Relaxed structures: K3NbSeTe3

In K3NbSeTe3, every K atom was replaced by Li, Ag or Cs. Each began in the structure of K3NbSeTe3, and the atoms and the lattice relaxed within its symmetry.

K3NbSeTe3 (R3m), relaxed in AM05 (SIESTA):
{"group": "R3m", "cell": {"a": 12.142, "c": 7.066}, "sites": [["K", "9b", 0.1791, 0.3582, 0.666], ["Nb", "3a", 0, 0, 0.3721], ["Se", "3a", 0, 0, 0.0357], ["Te", "9b", 0.214, 0.428, 0.1557]]}

Li3NbSeTe3 (R3m), unstable to distortion according to a learned potential, relaxed in r2SCAN (our DFT code):
{"group": "R3m", "cell": {"a": 11.501, "c": 5.846}, "sites": [["Li", "9b", 0.1961, 0.3922, 0.6677], ["Nb", "3a", 0, 0, 0.3846], ["Se", "3a", 0, 0, 0.9811], ["Te", "9b", 0.2048, 0.4096, 0.1679]]}

Li3NbSeTe3 (R3m), unstable to distortion according to a learned potential, relaxed in PBEsol (our DFT code):
{"group": "R3m", "cell": {"a": 11.034, "c": 5.77}, "sites": [["Li", "9b", 0.1852, 0.3704, 0.6707], ["Nb", "3a", 0, 0, 0.3774], ["Se", "3a", 0, 0, 0.9699], ["Te", "9b", 0.2005, 0.401, 0.1711]]}

Li3NbSeTe3 (R3m), unstable to distortion according to a learned potential, relaxed in AM05 (SIESTA):
{"group": "R3m", "cell": {"a": 11.022, "c": 5.986}, "sites": [["Li", "9b", 0.1815, 0.3629, 0.6715], ["Nb", "3a", 0, 0, 0.3723], ["Se", "3a", 0, 0, 0.977], ["Te", "9b", 0.2009, 0.4018, 0.1697]]}

Ag3NbSeTe3 (R3m), relaxed in r2SCAN (our DFT code):
{"group": "R3m", "cell": {"a": 12.336, "c": 4.91}, "sites": [["Ag", "9b", 0.0603, 0.5301, 0.3309], ["Nb", "3a", 0, 0, 0.4402], ["Se", "3a", 0, 0, 0.9669], ["Te", "9b", 0.2059, 0.4118, 0.1576]]}

Ag3NbSeTe3 (R3m), relaxed in PBEsol (our DFT code):
{"group": "R3m", "cell": {"a": 12.108, "c": 4.834}, "sites": [["Ag", "9b", 0.0627, 0.5314, 0.3295], ["Nb", "3a", 0, 0, 0.4495], ["Se", "3a", 0, 0, 0.968], ["Te", "9b", 0.2039, 0.4078, 0.1555]]}

Ag3NbSeTe3 (R3m), relaxed in AM05 (SIESTA):
{"group": "R3m", "cell": {"a": 12.163, "c": 4.903}, "sites": [["Ag", "9b", 0.0623, 0.5312, 0.3311], ["Nb", "3a", 0, 0, 0.444], ["Se", "3a", 0, 0, 0.9673], ["Te", "9b", 0.2039, 0.4079, 0.156]]}

Cs3NbSeTe3 (R3m), relaxed in PBEsol (our DFT code):
{"group": "R3m", "cell": {"a": 12.872, "c": 7.487}, "sites": [["Cs", "9b", 0.1805, 0.361, 0.6614], ["Nb", "3a", 0, 0, 0.3766], ["Se", "3a", 0, 0, 0.0615], ["Te", "9b", 0.2211, 0.4422, 0.1501]]}

Cs3NbSeTe3 (R3m), relaxed in AM05 (SIESTA):
{"group": "R3m", "cell": {"a": 13.093, "c": 7.577}, "sites": [["Cs", "9b", 0.1808, 0.3616, 0.6608], ["Nb", "3a", 0, 0, 0.3768], ["Se", "3a", 0, 0, 0.0637], ["Te", "9b", 0.2214, 0.1107, 0.4833]]}

Ag3NbSeTe3 (R3m), held on the lattice of K3NbSeTe3, relaxed in r2SCAN (our DFT code):
{"group": "R3m", "cell": {"a": 12.206, "c": 7.078}, "sites": [["Ag", "9b", 0.0558, 0.5279, 0.2085], ["Nb", "3a", 0, 0, 0.4628], ["Se", "3a", 0, 0, 0.1396], ["Te", "9b", 0.2078, 0.4156, 0.2149]]}

Ag3NbSeTe3 (R3m), held on the lattice of K3NbSeTe3, relaxed in PBEsol (our DFT code):
{"group": "R3m", "cell": {"a": 11.978, "c": 6.983}, "sites": [["Ag", "9b", 0.0569, 0.5285, 0.2091], ["Nb", "3a", 0, 0, 0.4655], ["Se", "3a", 0, 0, 0.1385], ["Te", "9b", 0.2056, 0.4112, 0.2138]]}

Ag3NbSeTe3 (R3m), held on the lattice of K3NbSeTe3, relaxed in AM05 (SIESTA):
{"group": "R3m", "cell": {"a": 12.141, "c": 7.065}, "sites": [["Ag", "9b", 0.0557, 0.5278, 0.2085], ["Nb", "3a", 0, 0, 0.4701], ["Se", "3a", 0, 0, 0.1459], ["Te", "9b", 0.206, 0.4121, 0.2104]]}
